Relaxed structures: F-43m BN(110) on P3121 GeO2(10-11)

4 cells of BN(110) on 1 of GeO2(10-11), with [1-10] along [1-210]; the film is strained by −1.9% and −3.5% in the plane and +0.4% along its normal. The learned potential PET-MAD placed the film on the substrate, for up to three pairs of terminations. DFT then relaxed up to 6 Å on each side of the interface, with the rest of the substrate held and the rest of the film rigid, and the same atoms of each slab alone.

The strained slab of F-43m BN(110) alone (44 B and 44 N atoms), relaxed in r2SCAN+rVV10:
88
Lattice="4.9275 0 0 -2.4637 7.081 0 0 0 25.92" pbc="T T F"
N 0.764 0.093 6.526
N 3.227 0.093 6.526
N 0.761 3.632 6.527
N 3.225 3.633 6.526
B -0.471 2.955 6.753
B 1.994 2.955 6.753
B -0.468 6.496 6.753
B 1.995 6.497 6.753
B 0.763 1.015 7.782
B 3.226 1.016 7.782
N -0.469 1.885 7.81
N 1.994 1.886 7.81
B 0.763 4.556 7.782
B 3.226 4.557 7.782
N -0.469 5.427 7.811
N 1.994 5.428 7.811
N 0.761 0.129 9.114
N 3.226 0.13 9.114
B -0.469 2.782 9.128
B 1.995 2.781 9.127
N 0.764 3.669 9.115
N 3.226 3.67 9.114
B -0.47 6.323 9.128
B 1.993 6.323 9.129
B 0.763 1.005 10.395
B 3.227 1.005 10.395
N -0.469 1.896 10.396
N 1.995 1.896 10.396
B 0.763 4.545 10.395
B 3.227 4.545 10.395
N -0.469 5.437 10.396
N 1.995 5.437 10.396
N 0.763 0.126 11.678
N 3.227 0.126 11.678
B -0.469 2.775 11.678
B 1.995 2.775 11.678
N 0.763 3.667 11.678
N 3.226 3.667 11.678
B -0.468 6.316 11.678
B 1.995 6.316 11.678
B 0.763 1.005 12.96
B 3.227 1.005 12.96
N -0.469 1.896 12.96
N 1.995 1.896 12.96
B 0.763 4.545 12.96
B 3.227 4.545 12.96
N -0.469 5.437 12.96
N 1.995 5.437 12.96
N 0.763 0.126 14.242
N 3.227 0.126 14.242
B -0.469 2.775 14.242
B 1.995 2.775 14.242
N 0.763 3.667 14.242
N 3.226 3.667 14.242
B -0.468 6.316 14.242
B 1.995 6.316 14.242
B 0.763 1.005 15.524
B 3.227 1.005 15.524
N -0.469 1.896 15.525
N 1.995 1.896 15.525
B 0.763 4.545 15.524
B 3.227 4.545 15.524
N -0.469 5.437 15.525
N 1.995 5.437 15.525
N 0.762 0.128 16.802
N 3.226 0.128 16.802
B -0.469 2.778 16.784
B 1.995 2.778 16.784
N 0.762 3.668 16.802
N 3.226 3.668 16.802
B -0.468 6.318 16.784
B 1.995 6.318 16.784
B 0.763 1.009 18.125
B 3.226 1.009 18.125
N -0.47 1.882 18.104
N 1.994 1.882 18.104
B 0.763 4.549 18.125
B 3.226 4.549 18.125
N -0.47 5.423 18.104
N 1.994 5.423 18.104
B -0.469 2.964 19.155
B 1.995 2.964 19.155
B -0.469 6.504 19.155
B 1.995 6.504 19.155
N 0.763 0.093 19.39
N 3.226 0.093 19.39
N 0.763 3.634 19.39
N 3.227 3.634 19.39
